Relaxed point defects in Hg2CdZnTe4 (R3m)

Each is one defect in a periodic cell, named by the atoms that it adds and removes. Nearby atoms may have rearranged, and its site needn't be the most stable one. Unless it was free, the lattice is the bulk crystal's, which may come from another functional.

One Te vacancy (Cd7Hg14Te27Zn7, charge +2), relaxed in r2SCAN+rVV10:
55
Lattice="-11.3279 3.9241 0 -2.2656 11.7723 0 -2.2656 -1.308 -14.8494" pbc="T T T"
Hg -11.226 6.533 -14.833
Hg -6.687 6.494 -14.844
Te -9.071 2.52 -12.056
Te -4.421 2.637 -12.07
Te -9.042 10.413 -12.08
Te -13.581 10.553 -12.083
Te -6.849 6.5 -12.049
Te -11.377 6.62 -12.04
Hg -6.765 3.83 -11.068
Hg -9.055 7.84 -10.936
Hg -13.574 7.985 -10.932
Hg -11.28 11.688 -10.921
Hg -5.013 0.29 -10.791
Hg -10.803 4.233 -10.809
Hg -4.562 7.279 -10.754
Te -11.379 3.917 -8.15
Te -6.81 3.915 -8.247
Te -2.301 3.983 -8.167
Te -9.115 7.791 -8.169
Te -11.29 11.774 -8.163
Te -4.552 7.887 -8.102
Te -6.765 11.755 -8.13
Cd -6.761 1.338 -7.161
Cd -2.267 1.394 -7.163
Cd -9.057 5.169 -7.151
Cd -4.595 5.234 -7.156
Cd -6.891 9.121 -7.175
Cd -11.332 9.161 -7.173
Cd -13.539 13.063 -7.168
Te -2.263 1.306 -4.353
Te -4.545 5.222 -4.36
Te -6.822 9.147 -4.373
Te -11.333 9.172 -4.374
Te -13.597 13.09 -4.357
Te -9.055 13.07 -4.365
Te -9.066 5.221 -4.349
Zn -4.523 2.611 -3.663
Zn -6.798 6.53 -3.658
Zn -2.272 6.546 -3.685
Zn -11.317 6.576 -3.653
Zn -4.558 10.443 -3.648
Zn -9.066 10.469 -3.625
Zn -11.297 14.371 -3.629
Te -4.578 2.634 -1.023
Te -2.247 6.484 -1.044
Te -11.302 6.648 -1.005
Te -6.743 6.581 -1.02
Te -9.054 10.448 -0.989
Te -4.592 10.416 -0.997
Te -11.257 14.34 -0.988
Hg -11.313 3.949 -0.713
Hg -6.809 11.826 -0.051
Hg -2.33 3.873 -0.016
Hg -6.791 4.023 -0.004
Hg -11.344 11.696 -0.047

One Te vacancy (Cd7Hg14Te27Zn7, charge -2), relaxed in r2SCAN+rVV10:
55
Lattice="-11.3279 3.9241 0 -2.2656 11.7723 0 -2.2656 -1.308 -14.8494" pbc="T T T"
Hg -4.478 2.621 -14.665
Hg -6.777 6.519 -14.667
Hg -9.014 10.488 -14.654
Hg -8.915 2.608 -14.624
Hg -11.213 6.62 -14.619
Hg -13.577 10.468 -14.602
Hg -12.444 3.341 -12.422
Te -4.446 2.217 -11.902
Te -9.317 2.808 -11.895
Te -11.488 6.387 -11.878
Te -6.698 6.431 -11.885
Te -9.079 10.481 -11.872
Te -13.943 10.728 -11.853
Hg -6.749 3.63 -11.075
Hg -9.12 7.711 -11.127
Hg -13.69 7.982 -11.14
Hg -4.935 8.664 -11.083
Hg -11.428 11.881 -11.13
Hg -6.275 11.061 -11.042
Te -11.326 3.906 -8.547
Te -6.784 3.939 -8.204
Te -2.259 3.901 -8.226
Te -9.014 7.851 -8.207
Te -4.489 7.873 -8.205
Te -11.348 11.812 -8.22
Te -6.757 11.779 -8.199
Cd -9.176 5.176 -7.294
Cd -11.305 9.174 -7.27
Cd -2.122 1.22 -7.245
Cd -4.493 5.254 -7.213
Cd -9.038 13.075 -7.237
Cd -13.595 13.231 -7.206
Cd -6.732 9.173 -7.146
Te -2.222 1.317 -4.375
Te -9.033 5.246 -4.419
Te -4.502 5.255 -4.356
Te -11.298 9.198 -4.404
Te -9.016 13.085 -4.387
Te -6.758 9.188 -4.29
Te -13.571 13.103 -4.343
Zn -9.008 2.628 -3.626
Zn -4.486 2.636 -3.609
Zn -11.286 6.581 -3.641
Zn -6.769 6.559 -3.572
Zn -2.221 6.553 -3.559
Zn -9.039 10.491 -3.554
Zn -4.47 10.501 -3.483
Te -4.46 2.615 -0.964
Te -11.245 6.691 -1.025
Te -11.161 14.349 -1.004
Te -6.771 6.538 -0.937
Te -2.229 6.541 -0.919
Te -9.043 10.518 -0.908
Te -4.432 10.504 -0.823
Hg -11.114 4.038 -0.175

One Te vacancy (Cd7Hg14Te27Zn7, charge -3, atomic moments summing to 0.6 μB), loosely relaxed in r2SCAN+rVV10:
55
Lattice="-11.3279 3.9241 0 -2.2656 11.7723 0 -2.2656 -1.308 -14.8494" pbc="T T T"
Hg -4.323 2.556 -14.789
Hg -11.409 6.543 -14.753
Hg -6.848 6.566 -14.751
Hg -9.008 2.515 -14.674
Hg -8.955 10.408 -14.655
Hg -13.538 10.519 -14.681
Hg -15.6 14.145 -14.053
Te -4.409 2.221 -11.962
Te -6.761 6.359 -11.95
Te -11.396 6.679 -11.954
Te -9.304 2.776 -11.915
Hg -12.211 3.789 -11.935
Te -13.969 10.745 -11.916
Te -8.927 10.665 -11.872
Hg -5.072 8.707 -11.488
Hg -11.418 11.78 -11.265
Hg -8.989 7.934 -11.175
Hg -13.756 8.021 -11.189
Hg -6.714 3.577 -11.118
Hg -5.945 11.219 -10.875
Te -11.366 3.905 -8.53
Te -4.54 7.86 -8.385
Te -11.385 11.8 -8.285
Te -6.786 3.946 -8.232
Te -2.274 3.91 -8.249
Te -9.032 7.869 -8.233
Te -6.809 11.789 -8.12
Cd -9.181 5.186 -7.331
Cd -11.32 9.182 -7.264
Cd -13.676 13.162 -7.274
Cd -2.16 1.245 -7.229
Cd -4.495 5.315 -7.231
Cd -6.705 9.133 -7.171
Cd -9.117 13.091 -7.24
Te -9.045 5.229 -4.454
Te -2.238 1.335 -4.368
Te -4.523 5.238 -4.365
Te -11.305 9.174 -4.383
Te -13.599 13.086 -4.397
Te -9.03 13.074 -4.391
Te -6.763 9.16 -4.306
Zn -2.242 6.548 -3.551
Zn -11.282 6.567 -3.561
Zn -9.028 10.478 -3.552
Zn -11.287 14.375 -3.63
Zn -4.505 2.624 -3.544
Zn -6.785 6.529 -3.538
Zn -4.481 10.51 -3.486
Te -11.247 6.32 -0.963
Te -11.287 14.383 -1.03
Te -4.462 2.599 -0.919
Te -6.83 6.5 -0.92
Te -2.24 6.52 -0.912
Te -9.02 10.495 -0.917
Te -4.352 10.524 -0.845

One interstitial Te atom (Cd7Hg14Te29Zn7, charge -2), loosely relaxed in r2SCAN+rVV10:
57
Lattice="-11.3279 3.9241 0 -2.2656 11.7723 0 -2.2656 -1.308 -14.8494" pbc="T T T"
Hg -9.043 2.583 -14.826
Hg -11.307 6.516 -14.795
Hg -9.052 10.444 -14.806
Te -4.54 2.653 -12.07
Te -13.581 10.426 -12.075
Te -4.503 10.456 -12.053
Te -9.081 2.611 -12.023
Te -11.275 6.556 -11.993
Te -6.898 6.616 -12.041
Te -9.061 10.425 -12.003
Hg -4.514 0.024 -11.093
Hg -6.8 3.985 -11.079
Hg -4.528 7.794 -11.071
Hg -11.333 3.94 -10.978
Hg -13.568 7.817 -11.008
Hg -11.313 11.762 -11.022
Hg -9.085 7.881 -10.695
Te -6.86 3.924 -8.253
Te -6.791 11.79 -8.271
Te -11.353 3.941 -8.183
Te -2.301 3.98 -8.209
Te -4.557 7.855 -8.247
Te -11.365 11.803 -8.214
Te -9.089 7.879 -7.962
Cd -2.289 1.353 -7.212
Cd -4.609 5.242 -7.203
Cd -9.057 13.076 -7.221
Cd -13.637 13.087 -7.127
Cd -9.071 5.166 -7.001
Cd -11.432 9.235 -7.011
Cd -6.722 9.245 -7.043
Te -2.116 1.682 -4.412
Te -4.943 5.165 -4.395
Te -8.996 7.807 -4.404
Te -6.014 9.462 -4.364
Te -8.806 12.754 -4.421
Te -9.255 4.382 -4.339
Te -11.941 9.721 -4.33
Te -13.643 13.099 -4.311
Zn -2.921 6.68 -3.663
Zn -11.416 7.221 -3.661
Zn -11.12 13.726 -3.679
Zn -4.529 2.608 -3.643
Zn -7.337 5.994 -3.554
Zn -8.399 10.232 -3.616
Zn -4.115 10.99 -3.614
Te -11.278 6.555 -1.058
Te -4.509 2.595 -0.999
Te -6.817 6.491 -1.001
Te -2.364 6.536 -1.018
Te -8.997 10.411 -1.028
Te -4.461 10.56 -0.99
Te -11.254 14.265 -1.024
Hg -11.204 3.912 -0.021
Hg -2.2 3.902 -0.041
Hg -4.549 7.904 -0.012
Hg -11.328 11.67 -0.048

One interstitial Te atom (Cd7Hg14Te29Zn7, charge -1, atomic moments summing to 0.6 μB), loosely relaxed in r2SCAN+rVV10:
57
Lattice="-11.3279 3.9241 0 -2.2656 11.7723 0 -2.2656 -1.308 -14.8494" pbc="T T T"
Hg -9.027 2.591 -14.82
Hg -11.278 6.566 -14.791
Hg -9.036 10.488 -14.725
Te -4.545 2.643 -12.071
Te -13.579 10.424 -12.081
Te -9.079 2.607 -12.027
Te -11.278 6.554 -11.992
Te -6.883 6.596 -12.043
Te -4.507 10.445 -12.047
Te -9.045 10.406 -11.948
Hg -4.499 0.027 -11.086
Hg -6.802 3.972 -11.078
Hg -4.52 7.787 -11.083
Hg -11.335 3.933 -11.007
Hg -13.575 7.815 -11.034
Hg -11.313 11.759 -11.044
Hg -9.07 7.826 -10.72
Te -6.856 3.909 -8.258
Te -4.547 7.829 -8.262
Te -6.776 11.803 -8.271
Te -11.352 3.919 -8.206
Te -2.33 3.939 -8.235
Te -11.356 11.781 -8.232
Te -9.089 7.874 -7.987
Cd -9.056 13.056 -7.253
Cd -2.262 1.334 -7.197
Cd -4.607 5.225 -7.203
Cd -13.625 13.067 -7.181
Cd -9.074 5.17 -7.088
Cd -11.458 9.2 -7.106
Cd -6.718 9.237 -7.144
Te -2.172 1.56 -4.381
Te -9.337 4.572 -4.369
Te -4.949 5.162 -4.395
Te -6.086 9.43 -4.422
Te -11.937 9.499 -4.376
Te -8.899 12.876 -4.432
Te -13.619 12.993 -4.352
Te -8.927 8.03 -4.312
Zn -11.213 13.884 -3.655
Zn -4.554 2.61 -3.63
Zn -2.878 6.564 -3.61
Zn -11.348 6.939 -3.639
Zn -7.325 6.072 -3.533
Zn -8.356 10.453 -3.538
Zn -4.102 10.863 -3.542
Te -4.504 2.6 -0.994
Te -6.814 6.505 -0.989
Te -2.337 6.547 -1.002
Te -11.267 6.581 -1.011
Te -8.978 10.474 -0.979
Te -4.472 10.553 -0.95
Te -11.271 14.324 -1.023
Hg -2.221 3.924 -0.025
Hg -11.218 3.953 -0.002
Hg -4.539 7.9 -0.007
Hg -11.323 11.732 -0.047

One interstitial Hg atom (Cd7Hg15Te28Zn7, charge +2), loosely relaxed in r2SCAN+rVV10:
57
Lattice="-11.3279 3.9241 0 -2.2656 11.7723 0 -2.2656 -1.308 -14.8494" pbc="T T T"
Hg -6.795 9.187 -12.892
Te -4.487 2.643 -12.106
Te -9.047 2.662 -12.126
Te -11.39 6.557 -12.086
Te -13.583 10.395 -12.103
Te -6.801 6.431 -12.001
Te -9.197 10.534 -11.994
Te -4.39 10.537 -11.983
Hg -4.528 0.095 -10.972
Hg -9.16 7.8 -10.964
Hg -4.409 7.804 -10.969
Hg -13.591 7.836 -10.912
Hg -11.635 11.96 -10.91
Hg -6.738 3.593 -10.846
Hg -11.03 4.111 -10.84
Te -2.283 3.933 -8.159
Te -9.067 7.847 -8.19
Te -4.551 7.864 -8.197
Te -11.306 11.768 -8.177
Te -6.832 11.764 -8.195
Te -11.38 3.888 -8.129
Te -6.835 3.963 -8.131
Cd -2.318 1.316 -7.19
Cd -9.136 5.25 -7.165
Cd -4.534 5.261 -7.184
Cd -11.322 9.142 -7.188
Cd -6.807 9.157 -7.185
Cd -13.584 13.019 -7.167
Cd -9.051 13.109 -7.166
Te -2.274 1.314 -4.375
Te -9.07 5.242 -4.361
Te -4.54 5.22 -4.373
Te -11.341 9.16 -4.377
Te -6.812 9.159 -4.376
Te -13.601 13.081 -4.361
Te -9.087 13.084 -4.359
Zn -4.538 10.471 -3.772
Zn -6.784 6.538 -3.671
Zn -2.281 6.532 -3.66
Zn -9.076 10.477 -3.653
Zn -9.073 2.637 -3.642
Zn -4.544 2.605 -3.65
Zn -11.322 6.552 -3.647
Te -4.491 2.613 -1.016
Te -11.352 6.541 -1.015
Te -6.798 6.542 -1.035
Te -2.211 6.57 -1.029
Te -9.038 10.391 -1.022
Te -4.507 10.45 -1.046
Te -11.306 14.369 -1.01
Hg -6.76 3.923 -0.117
Hg -2.258 3.978 -0.064
Hg -11.233 11.762 -0.059
Hg -11.229 3.96 -0.016
Hg -4.504 7.747 -0.034
Hg -9.064 7.774 -0.031
Hg -6.849 11.79 -0.045

One interstitial Hg atom (Cd7Hg15Te28Zn7, charge +1, atomic moments summing to 0.7 μB), relaxed in r2SCAN+rVV10:
57
Lattice="-11.3279 3.9241 0 -2.2656 11.7723 0 -2.2656 -1.308 -14.8494" pbc="T T T"
Hg -13.542 2.627 -14.814
Hg -6.779 6.5 -14.827
Hg -6.773 9.174 -12.912
Te -9.015 2.616 -12.097
Te -4.473 2.603 -12.101
Te -11.345 6.585 -12.07
Te -13.655 10.406 -12.094
Te -6.824 6.346 -11.952
Te -9.233 10.581 -11.985
Te -4.32 10.59 -11.94
Hg -4.523 0.04 -11
Hg -13.588 7.835 -10.955
Hg -4.494 7.846 -11.01
Hg -9.108 7.864 -11
Hg -6.718 3.661 -10.879
Hg -11.047 4.082 -10.892
Hg -11.601 11.882 -10.937
Te -2.286 3.94 -8.183
Te -9.074 7.846 -8.205
Te -4.553 7.863 -8.214
Te -11.328 11.767 -8.175
Te -6.822 11.764 -8.205
Te -11.342 3.921 -8.141
Te -6.819 3.923 -8.129
Cd -2.298 1.319 -7.216
Cd -9.089 5.252 -7.161
Cd -4.54 5.259 -7.193
Cd -11.329 9.144 -7.188
Cd -6.814 9.154 -7.203
Cd -13.598 13.052 -7.192
Cd -9.058 13.074 -7.161
Te -2.274 1.329 -4.402
Te -9.064 5.239 -4.351
Te -4.54 5.227 -4.375
Te -6.822 9.146 -4.395
Te -11.339 9.158 -4.372
Te -13.598 13.072 -4.383
Te -9.084 13.079 -4.35
Zn -4.544 10.475 -3.785
Zn -4.538 2.61 -3.645
Zn -11.324 6.55 -3.636
Zn -6.783 6.539 -3.631
Zn -2.277 6.535 -3.639
Zn -9.071 10.47 -3.637
Zn -11.346 14.397 -3.627
Te -4.518 10.459 -1.135
Te -4.505 2.613 -1.016
Te -11.347 6.524 -1.006
Te -6.79 6.547 -1
Te -2.241 6.573 -1.011
Te -9.038 10.409 -1.01
Te -11.324 14.377 -0.996
Hg -6.772 3.922 -0.071
Hg -2.258 3.967 -0.056
Hg -9.071 7.79 -0.012
Hg -11.255 11.76 -0.044
Hg -6.815 11.779 -0.021

One interstitial Cd atom (Cd8Hg14Te28Zn7, charge +2), relaxed in r2SCAN+rVV10:
57
Lattice="-11.3279 3.9241 0 -2.2656 11.7723 0 -2.2656 -1.308 -14.8494" pbc="T T T"
Cd -6.797 9.172 -12.933
Te -9.048 2.635 -12.13
Te -4.479 2.645 -12.093
Te -11.376 6.56 -12.079
Te -13.589 10.396 -12.097
Te -6.806 6.437 -11.997
Te -9.168 10.536 -12.001
Te -4.412 10.52 -11.993
Hg -4.514 0.087 -10.979
Hg -9.143 7.819 -10.969
Hg -4.43 7.798 -10.974
Hg -6.75 3.581 -10.854
Hg -11.024 4.102 -10.856
Hg -13.58 7.839 -10.909
Hg -11.636 11.941 -10.892
Te -2.281 3.929 -8.155
Te -9.067 7.85 -8.194
Te -4.55 7.865 -8.198
Te -11.304 11.767 -8.165
Te -6.829 11.766 -8.199
Te -11.376 3.891 -8.14
Te -6.833 3.964 -8.14
Cd -6.779 1.341 -7.169
Cd -2.313 1.309 -7.188
Cd -9.131 5.25 -7.172
Cd -4.533 5.26 -7.187
Cd -11.323 9.139 -7.183
Cd -6.805 9.16 -7.185
Cd -13.586 13.026 -7.17
Te -2.272 1.312 -4.372
Te -9.07 5.245 -4.366
Te -4.54 5.221 -4.374
Te -11.34 9.161 -4.373
Te -6.812 9.16 -4.373
Te -13.603 13.081 -4.36
Te -9.087 13.084 -4.361
Zn -4.537 10.47 -3.773
Zn -4.544 2.606 -3.655
Zn -6.784 6.538 -3.666
Zn -2.281 6.532 -3.656
Zn -9.075 10.478 -3.652
Zn -9.073 2.64 -3.647
Zn -11.32 6.553 -3.644
Te -4.494 2.618 -1.021
Te -6.798 6.544 -1.029
Te -11.343 6.552 -1.013
Te -2.221 6.561 -1.025
Te -9.047 10.405 -1.02
Te -4.516 10.455 -1.028
Te -11.314 14.37 -1.014
Hg -6.766 3.922 -0.12
Hg -11.253 11.764 -0.053
Hg -11.231 3.97 -0.02
Hg -2.259 3.967 -0.046
Hg -4.504 7.746 -0.02
Hg -9.057 7.791 -0.023
Hg -6.863 11.802 -0.037

One interstitial Zn atom (Cd7Hg14Te28Zn8, charge +2), relaxed in r2SCAN+rVV10:
57
Lattice="-11.3279 3.9241 0 -2.2656 11.7723 0 -2.2656 -1.308 -14.8494" pbc="T T T"
Hg -4.506 2.596 -14.762
Hg -11.479 6.447 -14.769
Hg -6.613 6.455 -14.767
Hg -9.042 10.63 -14.771
Hg -9.036 2.351 -14.671
Hg -13.351 2.709 -14.68
Hg -13.802 10.586 -14.698
Te -4.532 2.62 -12.013
Te -9.084 2.679 -11.964
Te -11.316 6.539 -12.017
Te -6.804 6.565 -12.015
Te -13.539 10.444 -11.981
Te -4.592 10.415 -11.965
Te -9.084 10.457 -12.015
Hg -11.413 3.931 -11.003
Hg -6.757 3.96 -11.007
Hg -13.575 7.805 -10.989
Hg -4.484 7.772 -10.99
Hg -9.058 7.851 -10.972
Hg -11.283 11.836 -10.995
Hg -6.84 11.792 -11
Te -11.335 3.939 -8.211
Te -6.809 3.922 -8.215
Te -2.281 3.93 -8.204
Te -9.092 7.849 -8.184
Te -4.517 7.834 -8.192
Te -11.348 11.78 -8.207
Te -6.808 11.808 -8.199
Cd -6.79 9.171 -7.353
Cd -2.253 1.319 -7.22
Cd -9.057 5.223 -7.221
Cd -4.55 5.215 -7.219
Cd -11.351 9.174 -7.222
Cd -13.593 13.106 -7.222
Cd -9.087 13.084 -7.22
Te -2.282 1.321 -4.401
Te -9.084 5.236 -4.402
Te -4.536 5.231 -4.403
Te -11.349 9.153 -4.404
Te -6.812 9.159 -4.392
Te -13.604 13.083 -4.4
Te -9.083 13.096 -4.401
Zn -9.076 2.63 -3.719
Zn -4.543 2.619 -3.704
Zn -11.335 6.545 -3.7
Zn -6.801 6.464 -3.652
Zn -2.27 6.552 -3.709
Zn -9.14 10.509 -3.66
Zn -4.474 10.514 -3.65
Zn -6.792 9.16 -1.602
Te -4.505 2.686 -1.066
Te -11.392 6.491 -1.061
Te -2.196 6.473 -1.07
Te -11.305 14.384 -1.068
Te -6.79 6.54 -0.982
Te -9.067 10.466 -0.99
Te -4.502 10.474 -0.98

Te in place of one Hg atom (Cd7Hg13Te29Zn7, charge +2), relaxed in r2SCAN+rVV10:
56
Lattice="-11.3279 3.9241 0 -2.2656 11.7723 0 -2.2656 -1.308 -14.8494" pbc="T T T"
Hg -4.515 2.616 -14.836
Te -9.063 2.563 -12.07
Te -11.378 6.44 -12.1
Te -6.709 6.459 -12.099
Te -13.643 10.433 -12.068
Te -4.539 10.499 -12.053
Te -9.072 10.608 -12.149
Te -4.539 2.674 -12.034
Te -9.005 7.896 -11.079
Hg -4.473 0.066 -10.981
Hg -4.46 7.933 -10.959
Hg -11.282 3.801 -10.929
Hg -6.851 3.786 -10.9
Hg -13.588 7.863 -10.95
Hg -11.465 11.764 -10.946
Te -11.356 3.904 -8.166
Te -2.262 3.908 -8.177
Te -4.538 7.833 -8.187
Te -11.317 11.765 -8.182
Te -6.821 11.783 -8.199
Te -6.801 3.932 -8.146
Te -9.047 7.829 -8.026
Cd -2.285 1.298 -7.17
Cd -4.512 5.226 -7.167
Cd -13.592 13.05 -7.175
Cd -9.061 13.084 -7.156
Cd -9.088 5.148 -7.126
Cd -11.373 9.176 -7.144
Cd -6.724 9.205 -7.143
Te -2.267 1.313 -4.363
Te -4.531 5.226 -4.361
Te -13.604 13.072 -4.366
Te -9.071 5.234 -4.332
Te -11.333 9.158 -4.342
Te -6.804 9.157 -4.343
Te -9.071 13.084 -4.349
Zn -4.525 10.473 -3.657
Zn -4.523 2.613 -3.635
Zn -11.331 6.549 -3.624
Zn -6.784 6.533 -3.638
Zn -2.271 6.544 -3.623
Zn -9.065 10.476 -3.632
Zn -11.341 14.383 -3.636
Te -4.509 2.633 -0.999
Te -11.338 6.542 -0.984
Te -6.795 6.499 -1.001
Te -2.267 6.528 -0.986
Te -9.089 10.479 -0.996
Te -4.48 10.489 -1.019
Te -11.324 14.387 -1.007
Hg -6.773 11.761 -0.173
Hg -9.036 7.855 -0.124
Hg -4.545 7.872 -0.141
Hg -11.275 3.937 -0.003
Hg -6.787 3.886 -0.025
Hg -11.347 11.792 -0.028

Te in place of one Zn atom (Cd7Hg14Te29Zn6, charge +2), relaxed in r2SCAN+rVV10:
56
Lattice="-11.3279 3.9241 0 -2.2656 11.7723 0 -2.2656 -1.308 -14.8494" pbc="T T T"
Hg -9.045 2.575 -14.79
Hg -4.531 2.635 -14.762
Hg -13.401 2.743 -14.809
Hg -6.811 6.355 -14.779
Hg -11.315 6.52 -14.777
Hg -13.555 10.447 -14.762
Hg -9.205 10.548 -14.802
Te -9.065 2.616 -12.016
Te -4.533 2.628 -11.994
Te -11.335 6.531 -12.006
Te -6.797 6.569 -12.019
Te -9.035 10.449 -12.031
Te -13.587 10.462 -11.996
Te -4.563 10.459 -12.041
Hg -4.525 0.023 -10.998
Hg -11.334 3.905 -11.036
Hg -6.798 3.936 -11.029
Hg -13.575 7.847 -11.009
Hg -9.071 7.836 -11.007
Hg -4.504 7.853 -11.012
Hg -11.298 11.773 -11.042
Te -11.334 3.919 -8.217
Te -6.812 3.934 -8.226
Te -2.277 3.944 -8.206
Te -9.089 7.835 -8.206
Te -4.547 7.855 -8.202
Te -11.307 11.767 -8.237
Te -6.808 11.768 -8.188
Cd -2.26 1.317 -7.283
Cd -6.817 9.146 -7.255
Cd -13.578 13.07 -7.293
Cd -9.065 5.22 -7.224
Cd -4.551 5.232 -7.242
Cd -11.334 9.165 -7.233
Cd -9.063 13.102 -7.235
Te -2.236 1.654 -4.443
Te -9.099 5.183 -4.399
Te -4.582 5.261 -4.413
Te -7.1 8.979 -4.41
Te -11.354 9.218 -4.407
Te -13.308 12.872 -4.446
Te -9.024 13.101 -4.409
Te -4.538 10.465 -3.687
Zn -8.955 2.632 -3.597
Zn -4.616 2.721 -3.611
Zn -6.858 6.394 -3.582
Zn -2.316 6.399 -3.556
Zn -11.217 6.645 -3.618
Zn -9.185 10.551 -3.602
Te -4.501 2.643 -1.005
Te -6.832 6.498 -0.982
Te -2.237 6.547 -0.964
Te -11.341 6.602 -1.007
Te -9.075 10.429 -0.997
Te -11.305 14.345 -0.992
Te -4.515 10.465 -0.919

Te in place of one Zn atom (Cd7Hg14Te29Zn6, charge +1, atomic moments summing to 0.6 μB), relaxed in r2SCAN+rVV10:
56
Lattice="-11.3279 3.9241 0 -2.2656 11.7723 0 -2.2656 -1.308 -14.8494" pbc="T T T"
Hg -9.055 2.586 -14.806
Hg -4.508 2.611 -14.77
Hg -13.435 2.703 -14.775
Hg -6.827 6.337 -14.809
Hg -11.321 6.516 -14.792
Hg -13.562 10.449 -14.793
Te -9.032 10.445 -12.06
Te -9.067 2.62 -12.021
Te -4.539 2.624 -11.999
Te -11.35 6.515 -12.014
Te -6.797 6.563 -12.035
Te -13.591 10.476 -12.018
Te -4.538 10.477 -11.999
Hg -11.282 11.767 -11.056
Hg -11.315 3.906 -10.977
Hg -6.801 3.943 -11.023
Hg -9.084 7.831 -11.036
Hg -13.581 7.864 -11.029
Hg -4.512 7.856 -11.01
Hg -6.796 11.787 -10.993
Te -11.316 11.761 -8.251
Te -11.35 3.918 -8.167
Te -6.821 3.929 -8.217
Te -2.291 3.956 -8.228
Te -9.1 7.831 -8.238
Te -4.583 7.861 -8.203
Te -6.827 11.75 -8.189
Cd -2.298 1.331 -7.282
Cd -13.598 13.043 -7.283
Cd -9.068 5.234 -7.204
Cd -4.556 5.24 -7.227
Cd -6.855 9.134 -7.183
Cd -11.336 9.155 -7.23
Cd -9.073 13.094 -7.22
Te -2.313 1.776 -4.471
Te -13.246 12.758 -4.459
Te -9.143 5.15 -4.388
Te -4.649 5.298 -4.404
Te -7.026 9.038 -4.396
Te -11.346 9.192 -4.408
Te -9.016 13.066 -4.398
Zn -4.664 2.762 -3.618
Zn -2.325 6.323 -3.573
Zn -6.948 6.502 -3.641
Zn -11.268 6.634 -3.633
Zn -9.122 10.47 -3.638
Te -4.064 10.713 -3.555
Zn -11.224 14.344 -3.626
Te -4.51 2.653 -1.005
Te -6.85 6.496 -1.013
Te -2.242 6.519 -0.973
Te -11.334 6.564 -1.01
Te -9.09 10.422 -1.01
Te -11.313 14.352 -1.004
Te -4.494 10.456 -0.801
Hg -6.936 11.842 -0.002

Hg in place of one Te atom (Cd7Hg15Te27Zn7, charge +2), relaxed in r2SCAN+rVV10:
56
Lattice="-11.3279 3.9241 0 -2.2656 11.7723 0 -2.2656 -1.308 -14.8494" pbc="T T T"
Hg -6.748 6.478 -14.835
Hg -11.23 6.555 -14.816
Te -9.064 2.526 -12.071
Te -4.444 2.61 -12.08
Te -9.039 10.404 -12.066
Hg -4.541 10.478 -12.087
Te -13.552 10.576 -12.085
Te -6.8 6.476 -12.04
Te -11.407 6.626 -12.029
Hg -6.766 3.8 -11.017
Hg -9.035 7.79 -10.968
Hg -4.847 0.178 -10.866
Hg -10.975 4.137 -10.915
Hg -4.531 7.515 -10.862
Hg -13.633 8.003 -10.947
Hg -11.249 11.722 -10.899
Te -11.392 3.907 -8.199
Te -6.816 3.911 -8.22
Te -2.297 3.967 -8.175
Te -9.1 7.809 -8.187
Te -4.553 7.909 -8.15
Te -6.77 11.746 -8.154
Te -11.306 11.765 -8.143
Cd -2.272 1.367 -7.167
Cd -9.087 5.187 -7.193
Cd -4.578 5.254 -7.194
Cd -11.33 9.14 -7.163
Cd -6.872 9.127 -7.153
Cd -13.56 13.075 -7.165
Cd -9.034 13.093 -7.166
Te -2.257 1.306 -4.354
Te -9.078 5.226 -4.376
Te -4.548 5.23 -4.383
Te -11.33 9.158 -4.359
Te -6.808 9.157 -4.353
Te -13.601 13.089 -4.357
Te -9.068 13.075 -4.361
Zn -4.53 2.613 -3.68
Zn -6.801 6.531 -3.67
Zn -2.273 6.538 -3.679
Zn -11.317 6.555 -3.624
Zn -9.066 10.472 -3.626
Zn -4.534 10.462 -3.623
Zn -11.322 14.39 -3.633
Te -4.546 2.627 -1.037
Te -2.26 6.521 -1.038
Te -11.294 6.624 -0.972
Te -6.774 6.556 -1.025
Te -4.582 10.415 -0.963
Te -9.051 10.459 -0.99
Te -11.279 14.358 -0.983
Hg -11.326 3.944 -0.482
Hg -2.305 3.914 -0.042
Hg -6.766 3.977 -0.028
Hg -11.335 11.717 -0.047
Hg -6.808 11.823 -0.03

Hg in place of one Te atom (Cd7Hg15Te27Zn7, charge -2), loosely relaxed in r2SCAN+rVV10:
56
Lattice="-11.3279 3.9241 0 -2.2656 11.7723 0 -2.2656 -1.308 -14.8494" pbc="T T T"
Hg -11.296 6.482 -14.751
Hg -6.727 6.534 -14.693
Hg -9.124 2.632 -14.578
Hg -4.556 2.57 -14.621
Hg -13.59 10.445 -14.603
Hg -9.13 10.518 -14.57
Hg -15.086 14.257 -12.778
Te -11.396 6.841 -11.985
Te -4.381 2.101 -11.882
Te -6.971 6.214 -11.945
Te -13.979 10.765 -11.871
Te -9.398 2.773 -11.823
Te -8.786 10.779 -11.836
Hg -11.359 11.728 -11.347
Hg -6.719 3.411 -11.208
Hg -13.877 8.047 -11.246
Hg -9.023 8.09 -11.186
Hg -5.341 8.404 -11.221
Hg -12.063 4.324 -10.764
Hg -5.583 11.066 -10.519
Te -6.753 3.948 -8.293
Te -2.237 3.911 -8.286
Te -4.549 7.801 -8.259
Te -9.035 7.913 -8.267
Te -11.385 11.778 -8.329
Te -11.258 3.964 -7.999
Te -6.823 11.811 -8.049
Cd -11.319 9.193 -7.251
Cd -9.181 13.128 -7.281
Cd -4.47 5.205 -7.195
Cd -8.94 5.325 -7.215
Cd -6.742 9.141 -7.161
Cd -13.639 13.035 -7.217
Cd -2.252 1.346 -7.116
Te -9.011 13.056 -4.454
Te -9.037 5.241 -4.371
Te -11.33 9.18 -4.389
Te -13.615 13.063 -4.36
Te -2.27 1.317 -4.281
Te -4.526 5.222 -4.345
Te -6.836 9.132 -4.329
Zn -11.262 14.35 -3.76
Zn -2.258 6.541 -3.554
Zn -11.3 6.571 -3.612
Zn -4.562 10.441 -3.595
Zn -9.072 10.491 -3.553
Zn -4.525 2.628 -3.542
Zn -6.779 6.529 -3.55
Te -11.155 14.259 -1.16
Te -11.336 6.55 -0.99
Te -4.659 10.429 -0.959
Te -4.59 2.64 -0.903
Te -6.766 6.516 -0.937
Te -2.235 6.482 -0.909
Te -9.066 10.469 -0.906
Hg -13.524 15.545 -0.546
